Relaxed point defects in InGa3N4 (P63mc)

Each is one defect in a periodic cell, named by the atoms that it adds and removes. Nearby atoms may have rearranged, and its site needn't be the most stable one. Unless it was free, the lattice is the bulk crystal's, which may come from another functional.

One N vacancy (Ga36In12N47, charge +3), relaxed in r2SCAN:
95
Lattice="0 0 -10.6337 0 -11.3394 0 -9.8202 -5.6697 0" pbc="T T T"
N -6.499 -13.126 -8.691
N -1.576 -10.486 -8.692
N -8.073 -10.403 -8.692
N -4.998 -10.447 -8.681
N -3.321 -7.456 -8.692
N -8.245 -4.817 -8.691
N -4.823 -4.777 -8.682
N -1.747 -4.733 -8.693
N 0 -1.784 -8.681
N -6.547 -7.562 -8.5
N -3.273 -1.893 -8.5
Ga -4.872 -12.251 -7.969
Ga -6.496 -9.44 -7.968
In -3.277 -9.45 -7.951
Ga -8.195 -6.666 -7.97
Ga -4.947 -6.581 -7.969
In -6.543 -3.78 -7.95
Ga -3.324 -3.77 -7.968
In 0 -3.774 -7.952
Ga -1.625 -0.996 -7.97
Ga -7.747 -12.031 -7.85
Ga 0 -9.958 -7.851
Ga -2.073 -6.361 -7.85
N -8.081 -12.225 -6.014
N -5.003 -12.23 -6.029
N -6.547 -9.56 -6.028
N 0 -9.572 -6.014
N -8.276 -6.561 -6.029
N -4.817 -6.56 -6.029
N -1.738 -6.556 -6.014
N -3.273 -3.89 -6.028
N -1.543 -0.891 -6.029
N -3.278 -9.451 -5.804
N -6.542 -3.782 -5.803
N 0 -3.774 -5.805
Ga -6.511 -13.212 -5.293
Ga -8.153 -10.372 -5.294
Ga -4.95 -10.419 -5.304
Ga -1.641 -10.432 -5.293
In -6.547 -7.561 -5.29
In 0.001 -7.563 -5.308
Ga -3.308 -7.542 -5.293
Ga -8.179 -4.764 -5.293
Ga -4.87 -4.749 -5.304
Ga -1.667 -4.702 -5.294
In -3.273 -1.891 -5.291
Ga 0 -1.841 -5.304
N -6.535 -13.12 -3.361
N -5.008 -10.45 -3.365
N -1.554 -10.456 -3.361
N -8.088 -10.435 -3.362
N -3.285 -7.45 -3.362
N -8.267 -4.787 -3.361
N -4.813 -4.78 -3.365
N -1.732 -4.766 -3.363
N 0 -1.772 -3.365
N -6.546 -7.559 -3.141
N 0 -7.56 -3.123
N -3.274 -1.89 -3.141
Ga -4.934 -12.257 -2.655
Ga -8.108 -12.239 -2.691
Ga -6.536 -9.485 -2.657
Ga 0 -9.541 -2.692
Ga -8.217 -6.606 -2.656
Ga -4.885 -6.587 -2.655
Ga -1.712 -6.569 -2.692
Ga -3.283 -3.816 -2.657
Ga -1.603 -0.936 -2.656
In -3.285 -9.452 -2.649
In -6.536 -3.783 -2.649
In 0 -3.764 -2.649
N -8.053 -12.209 -0.701
N -5.003 -12.221 -0.707
N -6.54 -9.566 -0.709
N 0 -9.603 -0.702
N -8.284 -6.564 -0.708
N -4.816 -6.551 -0.707
N -1.765 -6.54 -0.701
N -3.28 -3.896 -0.709
N -1.535 -0.893 -0.708
N -6.553 -15.115 -0.48
N -3.268 -9.445 -0.48
N 0 -3.784 -0.481
In 0.001 -7.561 -0.418
Ga -6.521 -13.194 -0.014
Ga -8.144 -10.389 -0.016
Ga -4.942 -10.413 -0.002
Ga -1.622 -10.432 -0.015
In -6.547 -7.561 -0.039
Ga -3.299 -7.524 -0.014
Ga -8.199 -4.763 -0.015
Ga -4.879 -4.743 -0.003
Ga -1.676 -4.719 -0.016
In -3.273 -1.892 -0.039
Ga 0 -1.849 -0.002

One N vacancy (Ga36In12N47, charge +1), loosely relaxed in r2SCAN:
95
Lattice="0 0 -10.6337 0 -11.3394 0 -9.8202 -5.6697 0" pbc="T T T"
Ga -6.548 -13.175 -10.625
Ga -3.274 -7.517 -10.632
Ga -8.228 -4.752 -10.627
N -6.525 -13.173 -8.674
N -8.097 -10.48 -8.683
N -5.002 -10.449 -8.684
N -1.511 -10.434 -8.683
N -3.306 -7.408 -8.677
N -8.216 -4.774 -8.676
N -1.789 -4.775 -8.678
N -0.002 -1.782 -8.684
N -3.27 -13.206 -8.473
N -6.574 -7.579 -8.475
N -0.013 -7.554 -8.477
In -6.336 -3.899 -8.062
Ga -9.774 -15.148 -7.971
Ga -8.14 -12.307 -7.973
Ga -4.952 -12.259 -7.97
Ga -1.582 -12.245 -7.967
Ga -6.555 -9.52 -7.967
In -3.263 -9.449 -7.978
Ga -8.229 -6.592 -7.968
Ga -1.677 -6.595 -7.959
In -0.002 -3.789 -7.978
Ga -4.923 -6.697 -7.918
Ga -3.218 -3.738 -7.92
N -9.813 -15.23 -6.028
N -8.086 -12.236 -6.028
N -5 -12.223 -6.025
N -1.541 -12.228 -6.022
N -6.549 -9.566 -6.021
N -8.281 -6.567 -6.024
N -4.821 -6.56 -6.002
N -1.734 -6.559 -6.015
N -3.277 -3.889 -6.003
N -6.52 -3.793 -5.858
N -3.27 -9.445 -5.814
N -0.004 -3.784 -5.815
In -9.815 -13.233 -5.313
Ga -6.541 -13.201 -5.349
In -3.273 -13.21 -5.3
Ga -8.151 -10.425 -5.318
Ga -4.942 -10.412 -5.314
Ga -1.595 -10.41 -5.319
In -6.566 -7.574 -5.298
Ga -3.263 -7.526 -5.304
Ga -1.661 -4.751 -5.304
Ga -8.202 -4.741 -5.349
Ga -4.882 -4.742 -5.295
Ga -0.002 -1.851 -5.314
N -6.548 -13.117 -3.388
N -8.091 -10.451 -3.368
N -5.004 -10.448 -3.365
N -1.542 -10.448 -3.368
N -3.28 -7.444 -3.354
N -8.277 -4.779 -3.387
N -1.737 -4.777 -3.354
N -0.001 -1.778 -3.365
N -4.819 -4.779 -3.348
N -0.004 -7.557 -3.15
N -6.548 -7.561 -3.138
N -3.274 -1.89 -3.14
Ga -9.817 -15.16 -2.669
In -6.563 -15.107 -2.679
Ga -8.149 -12.267 -2.667
Ga -4.952 -12.263 -2.664
Ga -1.598 -12.26 -2.659
Ga -6.549 -9.498 -2.659
In -3.272 -9.452 -2.653
In -9.817 -9.447 -2.655
Ga -8.223 -6.589 -2.665
Ga -4.883 -6.598 -2.663
Ga -1.67 -6.596 -2.655
Ga -3.274 -3.814 -2.665
N -9.813 -15.232 -0.714
N -8.087 -12.235 -0.711
N -5.01 -12.225 -0.711
N -1.539 -12.223 -0.707
N -6.553 -9.57 -0.707
N -8.286 -6.558 -0.712
N -4.828 -6.56 -0.684
N -1.74 -6.556 -0.7
N -3.282 -3.884 -0.688
N -6.556 -15.114 -0.498
N -3.273 -9.441 -0.481
N -0.01 -3.784 -0.484
Ga -4.906 -4.73 -0.132
In -3.273 -13.205 -0.007
Ga -8.156 -10.424 -0.001
Ga -4.947 -10.411 -0.001
Ga -1.595 -10.408 -0.002
In -6.572 -7.577 -0.008
In -0.001 -7.562 -0.008
Ga -1.675 -4.747 0.001
Ga -0.004 -1.85 -0.001

One N vacancy (Ga36In12N47, charge -1), loosely relaxed in r2SCAN:
95
Lattice="0 0 -10.6337 0 -11.3394 0 -9.8202 -5.6697 0" pbc="T T T"
In -9.811 -13.223 -10.628
Ga -6.533 -13.204 -10.599
Ga -8.128 -10.422 -10.627
Ga -4.942 -10.414 -10.619
Ga -1.592 -10.39 -10.621
In -6.529 -7.536 -10.613
Ga -3.29 -7.466 -10.6
Ga -8.21 -4.739 -10.622
Ga -4.76 -4.58 -10.583
N -8.111 -10.536 -8.681
N -5.023 -10.471 -8.673
N -1.546 -10.399 -8.672
N -8.278 -4.791 -8.682
N -1.754 -4.781 -8.711
N -0.024 -1.778 -8.689
N -6.529 -13.25 -8.643
N -3.392 -7.364 -8.644
N -3.246 -13.134 -8.481
N -6.639 -7.67 -8.463
N -0.039 -7.564 -8.464
Ga -3.339 -3.763 -8.156
Ga -9.8 -15.152 -7.972
Ga -8.142 -12.351 -7.968
Ga -4.961 -12.288 -7.976
Ga -1.589 -12.217 -7.972
Ga -6.585 -9.557 -7.961
In -3.311 -9.409 -7.978
Ga -8.234 -6.613 -7.976
Ga -1.724 -6.591 -7.969
In -6.319 -4.063 -8.032
In -0.003 -3.79 -7.998
Ga -5.076 -6.558 -7.882
N -3.308 -3.921 -6.138
N -9.817 -15.24 -6.02
N -8.095 -12.253 -6.017
N -5.015 -12.232 -6.024
N -6.558 -9.591 -6.005
N -8.281 -6.573 -6.019
N -1.747 -6.586 -6.02
N -1.534 -0.889 -6.021
N -4.827 -6.622 -5.933
N -3.276 -9.463 -5.805
N -6.535 -3.79 -5.817
N -0.005 -3.789 -5.83
Ga -1.691 -4.755 -5.377
In -3.278 -1.916 -5.384
Ga -6.545 -13.216 -5.335
Ga -8.161 -10.442 -5.314
Ga -4.944 -10.429 -5.306
Ga -1.603 -10.417 -5.317
In -6.573 -7.595 -5.278
In -0.009 -7.57 -5.313
Ga -3.278 -7.545 -5.28
Ga -4.884 -4.773 -5.328
Ga -8.201 -4.747 -5.335
Ga -0.003 -1.855 -5.321
N -6.541 -13.121 -3.373
N -8.081 -10.455 -3.359
N -4.999 -10.446 -3.353
N -1.537 -10.434 -3.363
N -9.813 -7.446 -3.368
N -8.268 -4.778 -3.37
N -4.794 -4.765 -3.376
N -1.717 -4.789 -3.421
N -3.269 -7.446 -3.324
N -3.265 -13.21 -3.207
N -9.813 -13.224 -3.147
N -6.534 -7.553 -3.106
Ga -9.808 -15.155 -2.658
Ga -8.134 -12.272 -2.653
Ga -4.941 -12.269 -2.667
Ga -1.599 -12.255 -2.673
Ga -1.663 -6.589 -2.66
In -6.529 -3.779 -2.656
Ga -3.24 -3.799 -2.723
In 0 -3.783 -2.673
Ga -6.542 -9.494 -2.641
In -3.27 -9.446 -2.633
Ga -8.215 -6.589 -2.646
Ga -4.861 -6.559 -2.625
N -3.163 -3.83 -0.802
N -9.807 -15.219 -0.709
N -8.068 -12.237 -0.7
N -5.003 -12.227 -0.709
N -1.527 -12.197 -0.721
N -6.533 -9.549 -0.693
N -8.273 -6.552 -0.701
N -1.723 -6.553 -0.705
N -4.808 -6.45 -0.646
N -9.783 -9.442 -0.503
N -3.276 -9.416 -0.462
N -6.528 -3.777 -0.49
In -3.252 -13.201 -0.004
Ga -9.815 -7.506 -0.003
Ga -1.634 -4.731 -0.027

One Ga vacancy (Ga35In12N48, charge -3), loosely relaxed in r2SCAN:
95
Lattice="0 0 -10.6337 0 -11.3394 0 -9.8202 -5.6697 0" pbc="T T T"
Ga -8.145 -10.367 -10.622
Ga -1.642 -10.443 -10.622
N -8.314 -16.127 -8.677
N -6.557 -13.081 -8.677
N -1.548 -10.454 -8.664
N -8.088 -10.443 -8.663
N -5.011 -10.448 -8.677
N -3.259 -7.46 -8.68
N -1.713 -4.784 -8.679
N -0.005 -1.77 -8.676
N -4.787 -4.796 -8.561
N -9.81 -13.237 -8.465
N -3.28 -13.228 -8.461
N -6.552 -7.558 -8.46
In -6.502 -3.803 -8.132
Ga -8.147 -12.262 -7.964
Ga -4.947 -12.269 -7.977
Ga -6.546 -9.477 -7.981
Ga -0.002 -9.496 -7.963
In -3.281 -9.445 -7.984
Ga -8.215 -6.589 -7.977
Ga -4.862 -6.561 -7.983
Ga -1.668 -6.596 -7.993
Ga -3.297 -3.851 -7.981
In -0.005 -3.772 -7.984
Ga -1.618 -0.933 -7.983
N -8.087 -12.225 -6.01
N -5.011 -12.227 -6.02
N -6.541 -9.564 -6.025
N -0.003 -9.566 -6.009
N -8.284 -6.556 -6.019
N -4.801 -6.587 -6.002
N -1.715 -6.569 -6.04
N -3.243 -3.891 -6.001
N -1.538 -0.893 -6.026
N -6.555 -15.114 -5.865
N -3.27 -9.465 -5.815
N -9.804 -9.445 -5.815
In -9.815 -13.234 -5.308
Ga -6.546 -13.22 -5.314
Ga -8.141 -10.409 -5.306
Ga -4.944 -10.416 -5.306
Ga -1.604 -10.424 -5.307
In -6.543 -7.556 -5.322
Ga -3.259 -7.527 -5.323
Ga -1.656 -4.753 -5.321
Ga -8.19 -4.73 -5.314
Ga -4.883 -4.741 -5.348
In -3.276 -1.898 -5.323
Ga 0 -1.849 -5.307
N -6.542 -13.136 -3.364
N -1.548 -10.456 -3.361
N -8.087 -10.443 -3.36
N -5.01 -10.437 -3.356
N -3.234 -7.463 -3.394
N -8.259 -4.774 -3.364
N -4.809 -4.786 -3.395
N -1.698 -4.807 -3.393
N -0.014 -1.779 -3.357
N -9.804 -13.24 -3.152
N -3.284 -13.212 -3.178
N -6.569 -7.562 -3.178
Ga -9.81 -15.173 -2.651
Ga -8.134 -12.268 -2.651
Ga -4.949 -12.267 -2.655
Ga -8.219 -6.589 -2.654
Ga -1.626 -12.274 -2.63
Ga -6.551 -9.468 -2.63
In -3.275 -9.436 -2.622
Ga -4.851 -6.603 -2.644
Ga -1.659 -6.602 -2.644
Ga -3.256 -3.842 -2.645
In -0.012 -3.784 -2.622
In -6.491 -3.81 -2.521
N -4.765 -6.713 -0.795
N -3.113 -3.857 -0.798
N -8.125 -12.15 -0.711
N -5.026 -12.217 -0.705
N -1.574 -12.244 -0.685
N -0.088 -9.57 -0.711
N -6.551 -9.527 -0.684
N -1.699 -6.578 -0.701
N -8.298 -6.547 -0.705
N -6.814 -14.965 -0.481
N -3.275 -9.483 -0.471
N -9.79 -9.431 -0.471
Ga -8.273 -16.053 -0.008
In -9.797 -13.244 -0.009
Ga -6.6 -13.157 -0.008
Ga -4.955 -10.403 -0.003
In -6.488 -7.453 -0.009
Ga -3.287 -7.496 -0.012
Ga -1.696 -4.744 -0.011
In -3.339 -1.997 -0.009
Ga -0.013 -1.844 -0.002

One In vacancy (Ga36In11N48, charge -3), loosely relaxed in r2SCAN:
95
Lattice="0 0 -10.6337 0 -11.3394 0 -9.8202 -5.6697 0" pbc="T T T"
In -6.547 -7.562 -10.631
In -3.27 -1.893 -10.631
N -6.541 -13.109 -8.689
N -1.539 -10.456 -8.688
N -8.082 -10.448 -8.689
N -5 -10.447 -8.675
N -9.819 -7.451 -8.676
N -3.277 -7.44 -8.689
N -8.279 -4.787 -8.688
N -4.82 -4.777 -8.675
N -1.738 -4.779 -8.689
N -6.545 -7.561 -8.459
N -3.273 -1.891 -8.46
N -9.819 -13.232 -8.233
Ga -9.819 -15.116 -8.022
In -6.564 -15.105 -7.995
Ga -8.19 -12.288 -8.024
Ga -4.951 -12.267 -7.982
Ga -1.6 -12.256 -7.983
Ga -6.552 -9.498 -7.982
In -3.255 -9.437 -7.997
Ga -8.218 -6.587 -7.983
Ga -4.867 -6.596 -7.981
Ga -1.628 -6.619 -8.026
Ga -3.266 -3.828 -7.982
In 0 -3.798 -7.996
N -8.049 -12.207 -6.031
N -4.994 -12.227 -6.022
N -6.538 -9.556 -6.023
N 0.001 -9.609 -6.031
N -8.274 -6.57 -6.024
N -4.824 -6.557 -6.022
N -1.77 -6.538 -6.032
N -3.281 -3.887 -6.023
N -1.543 -0.9 -6.024
N -6.548 -15.118 -5.818
N -3.27 -9.448 -5.819
N 0.001 -3.782 -5.819
In -9.819 -13.232 -5.436
Ga -8.227 -16.086 -5.309
Ga -6.551 -13.178 -5.308
Ga -8.143 -10.424 -5.309
Ga -4.937 -10.412 -5.314
Ga -1.592 -10.416 -5.309
In -6.545 -7.563 -5.305
Ga -9.819 -7.525 -5.315
Ga -3.267 -7.509 -5.308
Ga -1.676 -4.755 -5.309
Ga -4.882 -4.742 -5.314
In -3.272 -1.893 -5.306
N -6.545 -13.118 -3.368
N -5.002 -10.45 -3.363
N -1.544 -10.451 -3.368
N -8.089 -10.449 -3.368
N -3.273 -7.448 -3.367
N -8.276 -4.782 -3.367
N -4.818 -4.78 -3.363
N -1.731 -4.779 -3.367
N 0.001 -1.781 -3.364
N -9.819 -13.231 -3.255
N -6.546 -7.562 -3.145
N -3.273 -1.893 -3.145
In -6.556 -15.112 -2.644
Ga -8.194 -12.291 -2.601
Ga -4.958 -12.269 -2.639
Ga -1.596 -12.253 -2.639
Ga -6.555 -9.505 -2.638
In -3.263 -9.442 -2.644
Ga 0.001 -9.441 -2.603
Ga -8.223 -6.584 -2.639
Ga -4.86 -6.599 -2.639
Ga -1.624 -6.623 -2.602
Ga -3.264 -3.835 -2.638
In 0.001 -3.79 -2.644
N -9.819 -15.243 -0.729
N -8.077 -12.224 -0.729
N -4.994 -12.232 -0.695
N -6.545 -9.557 -0.695
N -8.272 -6.562 -0.696
N -4.822 -6.562 -0.695
N -1.74 -6.555 -0.728
N -3.274 -3.887 -0.695
N -1.545 -0.892 -0.696
N -3.281 -9.453 -0.489
N -6.538 -3.782 -0.488
N 0.001 -3.769 -0.49
Ga -8.27 -16.02 -0.021
Ga -6.625 -13.17 -0.023
Ga -8.177 -10.492 -0.023
Ga -4.943 -10.415 -0.002
Ga -1.55 -10.349 -0.022
Ga -3.193 -7.5 -0.023
Ga -1.643 -4.823 -0.023
Ga -4.877 -4.745 -0.002
Ga 0.001 -1.847 -0.004

One interstitial Ga atom (Ga37In12N48, charge +3), loosely relaxed in r2SCAN:
97
Lattice="0 0 -10.6337 0 -11.3394 0 -9.8202 -5.6697 0" pbc="T T T"
Ga -1.609 -10.413 -10.601
In -6.526 -7.576 -10.591
In -0.002 -7.536 -10.589
Ga -8.217 -4.744 -10.601
In -3.299 -1.906 -10.589
Ga -0.002 -1.853 -10.6
N -6.538 -13.095 -8.699
N -8.079 -10.47 -8.699
N -5.031 -10.452 -8.699
N -3.286 -7.425 -8.699
N -4.795 -4.781 -8.699
N -1.747 -4.801 -8.698
N -1.552 -10.446 -8.638
N -8.274 -4.777 -8.639
N -0.002 -1.784 -8.638
N -6.561 -7.554 -8.425
N -0.002 -7.575 -8.423
N -3.263 -1.884 -8.423
In -6.502 -15.09 -8.064
In -3.326 -9.42 -8.066
In -0.002 -3.834 -8.065
Ga -8.139 -12.273 -7.975
Ga -4.945 -12.25 -7.975
Ga -6.563 -9.498 -7.976
Ga -0.002 -9.496 -7.967
Ga -8.222 -6.594 -7.967
Ga -4.879 -6.581 -7.976
Ga -1.684 -6.605 -7.975
Ga -3.262 -3.829 -7.975
Ga -1.601 -0.923 -7.965
N -8.077 -12.266 -6.024
N -4.982 -12.2 -6.024
N -6.589 -9.557 -6.025
N -1.747 -6.597 -6.023
N -4.841 -6.529 -6.024
N -3.237 -3.887 -6.024
N -6.416 -15.042 -5.881
N -1.485 -12.195 -5.942
N -0.004 -9.629 -5.945
N -3.413 -9.371 -5.883
N -8.336 -6.529 -5.946
N -0.002 -3.935 -5.882
Ga -1.856 -10.268 -5.464
Ga -9.819 -7.807 -5.463
Ga -7.972 -4.604 -5.46
Ga -6.513 -13.144 -5.315
Ga -8.133 -10.469 -5.316
Ga -5.004 -10.406 -5.316
In -6.54 -7.567 -5.312
In -0.001 -7.553 -5.311
Ga -3.312 -7.474 -5.316
Ga -1.692 -4.799 -5.315
Ga -4.823 -4.735 -5.316
In -3.282 -1.896 -5.311
Ga -0.009 -11.34 -4.439
N -6.564 -13.124 -3.37
N -4.995 -10.46 -3.37
N -1.492 -10.48 -3.415
N -8.091 -10.435 -3.37
N -3.262 -7.454 -3.37
N -8.336 -4.813 -3.419
N -4.833 -4.789 -3.37
N -1.736 -4.765 -3.369
N -0.002 -1.716 -3.415
N -6.521 -7.578 -3.155
N -0.003 -7.528 -3.154
N -3.306 -1.908 -3.154
In -6.534 -15.109 -2.638
Ga -4.962 -12.272 -2.648
Ga -8.15 -12.25 -2.648
Ga -6.537 -9.503 -2.649
In -3.294 -9.439 -2.638
Ga -0.002 -9.367 -2.559
Ga -8.112 -6.658 -2.56
Ga -4.864 -6.602 -2.648
Ga -1.676 -6.58 -2.648
Ga -3.29 -3.833 -2.648
In -0.003 -3.799 -2.637
Ga -1.715 -0.989 -2.557
N -8.098 -12.23 -0.71
N -5.004 -12.237 -0.71
N -6.546 -9.557 -0.711
N -0.003 -9.555 -0.662
N -8.274 -6.565 -0.662
N -4.821 -6.566 -0.711
N -1.727 -6.561 -0.71
N -3.28 -3.888 -0.71
N -1.551 -0.895 -0.66
N -6.562 -15.126 -0.489
N -3.265 -9.457 -0.488
N -0.003 -3.766 -0.488
Ga -6.554 -13.174 -0.008
Ga -8.138 -10.419 -0.009
Ga -4.958 -10.427 -0.009
Ga -3.272 -7.503 -0.008
Ga -4.87 -4.757 -0.009
Ga -1.689 -4.749 -0.009

One interstitial Ga atom (Ga37In12N48, charge +1), loosely relaxed in r2SCAN:
97
Lattice="0 0 -10.6337 0 -11.3394 0 -9.8202 -5.6697 0" pbc="T T T"
Ga -6.498 -13.217 -10.614
Ga -8.128 -10.407 -10.609
Ga -4.942 -10.425 -10.625
In -6.554 -7.554 -10.625
Ga -3.324 -7.546 -10.613
Ga -4.88 -4.755 -10.627
Ga -1.694 -4.736 -10.609
In -3.265 -1.885 -10.626
Ga 0 -1.794 -10.596
N -6.502 -13.142 -8.694
N -5.004 -10.462 -8.681
N -1.559 -10.455 -8.694
N -8.076 -10.444 -8.679
N -3.319 -7.473 -8.692
N -8.262 -4.785 -8.694
N -4.818 -4.792 -8.682
N -1.745 -4.774 -8.679
N 0 -1.741 -8.675
N -6.554 -7.563 -8.467
N 0 -7.571 -8.47
N -3.266 -1.893 -8.468
Ga -8.107 -12.278 -8.049
Ga -4.931 -12.269 -7.967
Ga -1.609 -12.26 -7.97
Ga -6.531 -9.487 -7.988
In -3.281 -9.458 -7.966
Ga -0.001 -9.528 -8.027
Ga -8.211 -6.59 -7.97
Ga -4.889 -6.599 -7.967
Ga -1.713 -6.609 -8.049
In -6.541 -3.787 -7.966
Ga -3.29 -3.816 -7.988
In 0 -3.756 -8.041
N -7.994 -12.267 -6.122
N 0 -9.625 -6.067
N -1.826 -6.597 -6.122
N -4.98 -12.233 -6.018
N -1.552 -12.212 -6.026
N -6.529 -9.558 -6.032
N -4.84 -6.562 -6.019
N -8.267 -6.543 -6.025
N -3.294 -3.886 -6.033
N -0.002 -3.707 -5.884
N -3.284 -9.46 -5.802
N -6.537 -3.79 -5.803
In 0.001 -7.624 -5.604
Ga -8.129 -10.416 -5.46
Ga -1.695 -4.745 -5.462
Ga 0 -1.812 -5.351
Ga -6.513 -13.205 -5.334
Ga -4.942 -10.427 -5.318
Ga -1.617 -10.413 -5.319
In -6.561 -7.562 -5.316
Ga -3.307 -7.534 -5.333
Ga -4.881 -4.756 -5.318
Ga -8.204 -4.743 -5.319
In -3.258 -1.891 -5.317
Ga -0.003 -5.741 -4.004
N -8.274 -16.093 -3.372
N -6.504 -13.13 -3.372
N -5.036 -10.455 -3.37
N -1.547 -10.424 -3.372
N -3.316 -7.46 -3.371
N -4.784 -4.785 -3.371
N 0 -1.709 -3.395
N -8.136 -10.453 -3.314
N -1.684 -4.784 -3.314
N -6.566 -7.556 -3.152
N -3.253 -1.888 -3.153
N -0.001 -7.544 -3.026
Ga -4.915 -12.264 -2.655
Ga -1.61 -12.228 -2.663
In -3.298 -9.465 -2.665
Ga -8.21 -6.558 -2.663
Ga -4.904 -6.593 -2.656
In -6.522 -3.797 -2.664
Ga -6.539 -9.47 -2.637
Ga 0 -9.506 -2.639
Ga -3.282 -3.8 -2.637
Ga -8.002 -12.33 -2.516
Ga -1.821 -6.661 -2.515
In 0 -3.571 -2.495
N -4.993 -12.231 -0.715
N -1.541 -12.226 -0.717
N -6.542 -9.558 -0.697
N 0 -9.58 -0.693
N -8.278 -6.556 -0.717
N -4.827 -6.56 -0.715
N -3.279 -3.889 -0.698
N -8.057 -12.239 -0.624
N -1.763 -6.569 -0.623
N -3.283 -9.458 -0.505
N -6.538 -3.788 -0.507
N 0 -3.762 -0.407
Ga -1.615 -10.415 -0.002
In 0 -7.58 -0.004
Ga -8.204 -4.744 -0.003

One interstitial In atom (Ga36In13N48, charge +3), loosely relaxed in r2SCAN:
97
Lattice="0 0 -10.6337 0 -11.3394 0 -9.8202 -5.6697 0" pbc="T T T"
Ga -1.615 -10.409 -10.602
In -6.518 -7.58 -10.592
In -0.002 -7.527 -10.59
Ga -8.211 -4.741 -10.601
In -3.307 -1.911 -10.59
Ga -0.002 -1.86 -10.601
N -6.538 -13.088 -8.697
N -8.073 -10.474 -8.698
N -5.039 -10.455 -8.698
N -3.287 -7.417 -8.698
N -4.789 -4.784 -8.697
N -1.753 -4.805 -8.698
N -1.554 -10.445 -8.643
N -8.273 -4.776 -8.643
N -0.002 -1.787 -8.642
N -6.552 -7.559 -8.434
N -0.002 -7.565 -8.433
N -3.273 -1.89 -8.433
In -6.497 -15.086 -8.089
In -3.332 -9.416 -8.093
In -0.003 -3.842 -8.091
Ga -8.139 -12.275 -7.973
Ga -4.944 -12.25 -7.973
Ga -1.611 -12.268 -7.989
Ga -6.564 -9.498 -7.974
Ga -0.003 -9.487 -7.987
Ga -8.213 -6.599 -7.988
Ga -4.88 -6.579 -7.974
Ga -1.685 -6.606 -7.973
Ga -3.261 -3.828 -7.973
N -8.071 -12.274 -6.024
N -4.978 -12.191 -6.024
N -6.599 -9.559 -6.025
N -0.006 -9.587 -5.985
N -1.753 -6.605 -6.024
N -8.302 -6.55 -5.985
N -4.846 -6.519 -6.025
N -3.227 -3.888 -6.024
N -1.523 -0.878 -5.987
N -6.366 -15.013 -5.908
N -3.464 -9.341 -5.911
N -0.002 -3.993 -5.909
Ga -1.924 -10.229 -5.493
Ga -9.817 -7.885 -5.49
Ga -7.902 -4.567 -5.479
Ga -6.503 -13.134 -5.313
Ga -8.128 -10.483 -5.314
Ga -5.018 -10.403 -5.314
In -6.529 -7.574 -5.307
Ga -3.322 -7.463 -5.314
In -0.002 -7.54 -5.307
Ga -1.697 -4.812 -5.313
Ga -4.808 -4.732 -5.314
In -3.293 -1.903 -5.306
In -0.009 -11.341 -4.488
N -6.554 -13.118 -3.372
N -5.006 -10.453 -3.372
N -8.091 -10.447 -3.371
N -1.568 -10.435 -3.363
N -3.272 -7.447 -3.372
N -8.258 -4.768 -3.368
N -4.821 -4.783 -3.372
N -1.735 -4.777 -3.371
N -0.001 -1.803 -3.362
N -6.514 -7.581 -3.151
N -0.002 -7.521 -3.151
N -3.31 -1.911 -3.15
Ga -4.96 -12.26 -2.65
Ga -6.548 -9.507 -2.651
Ga -4.865 -6.59 -2.65
Ga -1.684 -6.587 -2.65
Ga -3.278 -3.837 -2.65
In -6.497 -15.088 -2.61
Ga -8.141 -12.256 -2.649
In -3.329 -9.418 -2.613
In -0.003 -3.837 -2.611
Ga -0.003 -9.348 -2.533
Ga -8.097 -6.667 -2.536
Ga -1.729 -0.998 -2.533
N -8.094 -12.232 -0.712
N -5.005 -12.233 -0.712
N -6.55 -9.56 -0.713
N -4.82 -6.562 -0.712
N -1.73 -6.563 -0.712
N -3.276 -3.89 -0.712
N -0.002 -9.552 -0.644
N -8.27 -6.566 -0.645
N -1.554 -0.896 -0.643
N -3.276 -9.45 -0.47
N -6.55 -3.78 -0.468
N -0.003 -3.78 -0.468
Ga -6.552 -13.168 -0.002
Ga -8.134 -10.424 -0.003
Ga -4.964 -10.428 -0.003
Ga -3.274 -7.498 -0.003
Ga -4.862 -4.758 -0.002
Ga -1.693 -4.754 -0.003
